Relaxed structures from a DFT study of interstitial H next to interstitial H in SiGe (F-43m); an ordered alloy

They can include metastable forms, forms that only their symmetry keeps from distorting, and reference structures, such as a clean host or a free molecule. Many lattices were held, and may come from another functional. Learned potentials proposed many of the starting structures, and made any amorphous part.

A supercell with the defect (32 Ge, 2 H and 32 Si atoms), relaxed in r2SCAN:
66
Lattice="-0.0001 0 -11.0936 11.0935 0 0.0001 0 -11.0935 0" pbc="T T T"
Ge 8.32 -8.319 -11.092
Ge 2.774 -2.776 -11.091
Si 1.383 -9.711 -9.707
Si 6.934 -9.712 -9.71
Si 4.14 -6.951 -9.724
Si 9.713 -6.933 -9.709
Si 1.38 -4.159 -9.708
Si 6.953 -4.145 -9.723
Si 4.157 -1.381 -9.711
Si 9.71 -1.383 -9.708
H 5.528 -5.807 -8.598
Ge 0 -8.324 -8.32
Ge 5.549 -8.341 -8.316
Ge 2.752 -5.549 -8.318
Ge 8.34 -5.548 -8.319
Ge 0.001 -2.77 -8.319
Ge 5.549 -2.749 -8.321
Ge 2.771 -0.001 -8.319
Ge 8.325 0.001 -8.32
H 5.553 -5.241 -8.086
Si 4.156 -9.712 -6.932
Si 9.71 -9.71 -6.934
Si 6.957 -6.954 -6.912
Si 1.378 -6.935 -6.933
Si 9.713 -4.158 -6.934
Si 4.14 -4.145 -6.916
Si 1.385 -1.384 -6.934
Si 6.936 -1.378 -6.931
Ge 2.773 -8.319 -5.547
Ge 8.333 -8.332 -5.535
Ge 5.548 -5.551 -5.526
Ge 0 -5.547 -5.543
Ge 2.764 -2.762 -5.528
Ge 8.32 -2.775 -5.548
Ge 0.001 -0.001 -5.546
Ge 5.548 0.001 -5.543
Si 1.386 -9.706 -4.161
Si 6.934 -9.71 -4.157
Si 4.156 -6.936 -4.154
Si 9.71 -6.933 -4.157
Si 1.383 -4.16 -4.157
Si 6.934 -4.157 -4.155
Si 4.16 -1.382 -4.156
Si 9.706 -1.387 -4.161
Ge 0.002 -8.321 -2.772
Ge 5.549 -8.324 -2.774
Ge 2.771 -5.548 -2.772
Ge 8.325 -5.547 -2.774
Ge 0.001 -2.773 -2.773
Ge 5.549 -2.77 -2.772
Ge 2.773 -0.001 -2.772
Ge 8.322 -0.001 -2.772
Si 4.161 -9.711 -1.391
Si 9.706 -9.706 -1.387
Si 1.385 -6.933 -1.389
Si 6.936 -6.935 -1.395
Si 4.157 -4.156 -1.393
Si 9.71 -4.159 -1.391
Si 1.387 -1.387 -1.386
Si 6.936 -1.385 -1.388
Ge 2.763 -8.339 -0.012
Ge 0.001 -5.548 -0.003
Ge 5.549 -5.545 -0.024
Ge 8.337 -2.765 -0.008
Ge 0.001 -0.001 0
Ge 5.549 -0.002 -0.003

A supercell with the defect (32 Ge, 2 H and 32 Si atoms), relaxed in HSE06:
66
Lattice="-0.0001 0 -11.0936 11.0935 0 0.0001 0 -11.0935 0" pbc="T T T"
Ge 8.321 -8.319 -11.092
Ge 2.774 -2.776 -11.091
Si 1.381 -9.711 -9.707
Si 6.933 -9.711 -9.71
Si 4.137 -6.953 -9.727
Si 9.714 -6.933 -9.711
Si 1.382 -4.159 -9.708
Si 6.948 -4.149 -9.718
Si 4.157 -1.381 -9.711
Si 9.709 -1.384 -9.708
H 5.545 -5.811 -8.593
Ge 0.001 -8.324 -8.319
Ge 5.547 -8.338 -8.318
Ge 2.759 -5.549 -8.319
Ge 8.343 -5.548 -8.319
Ge 0.003 -2.77 -8.319
Ge 5.548 -2.752 -8.319
Ge 2.772 -0.001 -8.319
Ge 8.325 0.001 -8.319
H 5.57 -5.242 -8.081
Si 4.156 -9.711 -6.932
Si 9.708 -9.708 -6.934
Si 1.38 -6.933 -6.934
Si 6.953 -6.949 -6.917
Si 9.714 -4.156 -6.934
Si 4.138 -4.143 -6.914
Si 1.384 -1.383 -6.934
Si 6.936 -1.378 -6.932
Ge 2.773 -8.32 -5.547
Ge 8.329 -8.329 -5.538
Ge 0.001 -5.548 -5.543
Ge 5.547 -5.549 -5.528
Ge 2.762 -2.762 -5.527
Ge 8.321 -2.775 -5.547
Ge 0.001 -0.001 -5.546
Ge 5.548 0.001 -5.543
Si 1.385 -9.706 -4.161
Si 6.934 -9.709 -4.158
Si 4.156 -6.935 -4.155
Si 9.708 -6.933 -4.159
Si 1.382 -4.16 -4.156
Si 6.933 -4.157 -4.156
Si 4.16 -1.382 -4.156
Si 9.705 -1.386 -4.161
Ge 0 -8.32 -2.773
Ge 5.548 -8.324 -2.774
Ge 2.772 -5.548 -2.772
Ge 8.325 -5.547 -2.774
Ge 0 -2.773 -2.771
Ge 5.55 -2.77 -2.771
Ge 2.773 -0.001 -2.772
Ge 8.321 -0.001 -2.772
Si 4.16 -9.711 -1.392
Si 9.705 -9.705 -1.387
Si 1.384 -6.932 -1.391
Si 6.936 -6.935 -1.395
Si 4.157 -4.156 -1.393
Si 9.709 -4.159 -1.39
Si 1.387 -1.387 -1.386
Si 6.935 -1.385 -1.388
Ge 2.761 -8.341 -0.013
Ge 0.002 -5.548 -0.003
Ge 5.548 -5.548 -0.02
Ge 8.334 -2.768 -0.005
Ge 0 -0.002 0
Ge 5.55 -0.002 -0.002

A supercell with the defect (32 Ge, 2 H and 32 Si atoms), relaxed in PBEsol:
66
Lattice="-0.0001 0 -11.0936 11.0935 0 0.0001 0 -11.0935 0" pbc="T T T"
Ge 8.32 -8.32 -11.092
Ge 2.773 -2.777 -11.091
Si 1.382 -9.711 -9.707
Si 6.933 -9.711 -9.71
Si 4.142 -6.949 -9.721
Si 9.713 -6.933 -9.71
Si 1.381 -4.16 -9.707
Si 6.946 -4.152 -9.716
Si 4.157 -1.381 -9.711
Si 9.709 -1.384 -9.709
H 5.529 -5.815 -8.614
Ge 0 -8.324 -8.319
Ge 5.548 -8.339 -8.317
Ge 2.756 -5.549 -8.318
Ge 8.341 -5.548 -8.319
Ge 0.002 -2.769 -8.318
Ge 5.549 -2.75 -8.32
Ge 2.772 -0.002 -8.319
Ge 8.325 0.001 -8.319
H 5.555 -5.222 -8.081
Si 4.156 -9.712 -6.932
Si 9.71 -9.709 -6.934
Si 1.378 -6.934 -6.933
Si 6.953 -6.948 -6.918
Si 9.713 -4.157 -6.934
Si 4.144 -4.148 -6.919
Si 1.386 -1.385 -6.934
Si 6.937 -1.377 -6.931
Ge 2.772 -8.32 -5.547
Ge 8.329 -8.328 -5.538
Ge 5.548 -5.55 -5.527
Ge 0 -5.547 -5.543
Ge 2.766 -2.764 -5.528
Ge 8.321 -2.775 -5.547
Ge 0.002 -0.002 -5.546
Ge 5.549 0.001 -5.543
Si 1.386 -9.706 -4.161
Si 6.935 -9.709 -4.158
Si 4.156 -6.935 -4.155
Si 9.709 -6.933 -4.158
Si 1.383 -4.16 -4.156
Si 6.933 -4.157 -4.155
Si 4.16 -1.383 -4.156
Si 9.706 -1.387 -4.161
Ge 0.002 -8.32 -2.772
Ge 5.549 -8.324 -2.774
Ge 2.772 -5.548 -2.772
Ge 8.325 -5.547 -2.774
Ge 0.001 -2.773 -2.772
Ge 5.55 -2.769 -2.771
Ge 2.773 -0.001 -2.772
Ge 8.322 -0.001 -2.772
Si 4.161 -9.712 -1.391
Si 9.706 -9.706 -1.387
Si 1.386 -6.933 -1.389
Si 6.937 -6.936 -1.396
Si 4.157 -4.156 -1.393
Si 9.71 -4.158 -1.39
Si 1.387 -1.388 -1.386
Si 6.937 -1.386 -1.387
Ge 2.765 -8.341 -0.01
Ge 0.002 -5.548 -0.003
Ge 5.549 -5.548 -0.022
Ge 8.334 -2.77 -0.003
Ge 0 -0.002 0
Ge 5.55 -0.003 -0.003

A supercell with the defect (32 Ge, 2 H and 32 Si atoms), relaxed in RPBE:
66
Lattice="-0.0001 0 -11.0936 11.0935 0 0.0001 0 -11.0935 0" pbc="T T T"
Ge 8.32 -8.319 -11.092
Ge 2.774 -2.776 -11.091
Si 1.382 -9.711 -9.707
Si 6.934 -9.712 -9.71
Si 4.14 -6.952 -9.724
Si 9.713 -6.933 -9.71
Si 1.381 -4.159 -9.707
Si 6.949 -4.148 -9.72
Si 4.156 -1.381 -9.711
Si 9.71 -1.384 -9.708
H 5.53 -5.809 -8.602
Ge 0 -8.323 -8.32
Ge 5.548 -8.34 -8.317
Ge 2.755 -5.549 -8.318
Ge 8.341 -5.548 -8.319
Ge 0.002 -2.77 -8.319
Ge 5.548 -2.749 -8.32
Ge 2.771 -0.001 -8.319
Ge 8.325 0.001 -8.32
H 5.556 -5.235 -8.085
Si 4.156 -9.712 -6.932
Si 9.71 -9.709 -6.934
Si 6.955 -6.952 -6.914
Si 1.378 -6.934 -6.933
Si 9.713 -4.157 -6.934
Si 4.141 -4.145 -6.915
Si 1.386 -1.385 -6.934
Si 6.937 -1.378 -6.931
Ge 2.773 -8.319 -5.547
Ge 8.331 -8.331 -5.536
Ge 5.548 -5.55 -5.526
Ge 0 -5.547 -5.544
Ge 2.764 -2.762 -5.527
Ge 8.32 -2.775 -5.547
Ge 0.001 -0.001 -5.546
Ge 5.549 0.001 -5.543
Si 1.386 -9.706 -4.161
Si 6.934 -9.71 -4.157
Si 4.156 -6.935 -4.155
Si 9.71 -6.933 -4.158
Si 1.382 -4.16 -4.156
Si 6.934 -4.157 -4.155
Si 4.161 -1.382 -4.156
Si 9.706 -1.387 -4.161
Ge 0.002 -8.32 -2.772
Ge 5.549 -8.324 -2.774
Ge 2.771 -5.548 -2.772
Ge 8.325 -5.547 -2.774
Ge 0.001 -2.773 -2.772
Ge 5.55 -2.77 -2.771
Ge 2.773 -0.001 -2.773
Ge 8.322 -0.001 -2.772
Si 4.161 -9.712 -1.392
Si 9.706 -9.706 -1.387
Si 1.385 -6.933 -1.389
Si 6.937 -6.936 -1.396
Si 4.157 -4.156 -1.393
Si 9.71 -4.159 -1.39
Si 1.387 -1.388 -1.386
Si 6.936 -1.386 -1.387
Ge 2.763 -8.341 -0.012
Ge 0.002 -5.548 -0.003
Ge 5.548 -5.547 -0.024
Ge 8.335 -2.768 -0.006
Ge 0 -0.001 -0.001
Ge 5.55 -0.002 -0.003
